Relaxed structures: Hg0.5Zn0.5Se/In0.6875Al0.3125P on InP(110)

Each layer is strained to the substrate's lattice, and an alloy is one quasirandom cell.

A superlattice of the two layers (Al10Hg16In22P32Se32Zn16), relaxed in r2SCAN:
128
Lattice="8.3226 0 0 0 11.77 0 0 0 32.7136" pbc="T T T"
Hg 4.172 6.154 0.746
Hg 8.284 0.081 0.776
Hg 8.3 6.101 0.79
Se 2.183 10.203 0.927
Se 6.14 10.118 0.999
Zn 4.183 11.676 0.95
Se 2.081 4.414 1.086
Se 6.239 4.385 1.117
Se 4.177 1.063 3.142
Se 8.2 7.417 3.134
Se 0.009 1.187 3.22
Hg 2.146 2.766 3.182
Hg 6.215 2.783 3.247
Se 4.312 7.266 3.227
Hg 2.137 8.77 3.243
Zn 6.212 8.802 3.168
Se 2.206 4.467 5.217
Zn 4.192 5.886 5.249
Se 6.239 10.215 5.209
Hg 8.262 5.836 5.255
Zn 4.202 11.613 5.266
Zn 8.278 11.618 5.254
Se 6.087 4.329 5.398
Se 2.081 10.362 5.368
Se 8.201 1.379 7.168
Se 4.161 7.436 7.162
Se 4.309 1.231 7.306
Hg 2.149 2.773 7.28
Zn 6.207 2.788 7.3
Se 0.002 7.57 7.288
Zn 2.115 8.831 7.275
Zn 6.211 8.824 7.256
Se 6.219 4.198 9.287
Hg 8.255 5.891 9.328
Se 2.195 10.219 9.276
Zn 4.198 11.599 9.335
Se 2.072 4.338 9.412
Hg 4.184 5.936 9.353
Se 6.101 10.07 9.397
Hg 8.255 11.629 9.362
Se 4.179 1.081 11.449
Hg 6.198 2.822 11.546
Se 8.203 7.46 11.47
Se 0.002 1.235 11.644
Hg 2.156 2.78 11.553
Se 4.311 7.31 11.639
Hg 2.141 8.847 11.56
Zn 6.211 8.847 11.559
Se 2.219 4.482 13.575
Hg 8.284 5.843 13.555
Zn 4.193 5.914 13.645
Se 6.243 10.219 13.627
Zn 4.199 11.616 13.563
Se 6.1 4.358 13.701
Se 2.08 10.357 13.746
Zn 8.281 11.642 13.659
Se 4.268 1.391 15.498
Se 8.208 1.423 15.586
Se 4.161 7.448 15.598
Se 8.321 7.546 15.64
Zn 6.214 2.923 15.705
Zn 2.101 8.903 15.729
Hg 2.11 3.012 15.841
Zn 6.22 8.907 15.756
P 6.239 4.357 17.557
P 2.083 10.277 17.609
In 8.246 5.907 17.704
P 6.222 10.162 17.745
In 4.184 11.68 17.695
P 2.061 4.534 17.765
In 4.218 5.895 17.773
In 8.285 11.671 17.77
P 4.158 1.503 19.671
In 6.241 2.985 19.704
P 8.204 7.508 19.67
In 2.075 8.857 19.706
Al 6.241 8.87 19.747
P 8.314 1.44 19.827
In 2.072 2.976 19.77
P 4.269 7.459 19.808
P 2.186 4.639 21.722
P 6.135 4.608 21.693
Al 4.18 6.027 21.72
In 8.307 6.005 21.712
P 6.342 10.282 21.71
In 4.171 11.717 21.691
Al 8.307 11.74 21.718
P 1.973 10.356 21.785
P 8.314 1.452 23.584
In 6.24 2.973 23.648
P 4.162 7.556 23.582
P 4.166 1.505 23.693
In 2.081 2.985 23.677
P 0.001 7.617 23.687
Al 2.076 8.888 23.659
Al 6.247 8.881 23.67
P 2.093 10.254 25.6
P 2.071 4.522 25.709
P 6.252 4.487 25.683
In 4.181 6.007 25.658
In 8.304 6.002 25.664
P 6.232 10.17 25.7
In 4.181 11.725 25.704
In 8.306 11.726 25.672
P 4.163 1.502 27.729
In 2.082 2.994 27.748
In 6.244 2.992 27.748
P 8.217 7.508 27.697
In 2.082 8.853 27.728
Al 6.248 8.866 27.723
P 0.001 1.442 27.776
P 4.27 7.458 27.776
P 2.199 4.628 29.734
Al 4.183 6.02 29.68
In 8.311 5.989 29.73
P 6.343 10.309 29.668
Al 8.309 11.753 29.668
P 6.13 4.6 29.756
P 1.982 10.396 29.769
In 4.181 11.75 29.768
P 8.319 1.503 31.487
P 4.164 7.607 31.468
P 0.009 7.683 31.631
Al 2.091 8.901 31.61
Al 6.243 8.883 31.596
In 2.14 2.917 31.653
In 6.196 2.915 31.674
P 4.175 1.404 31.865
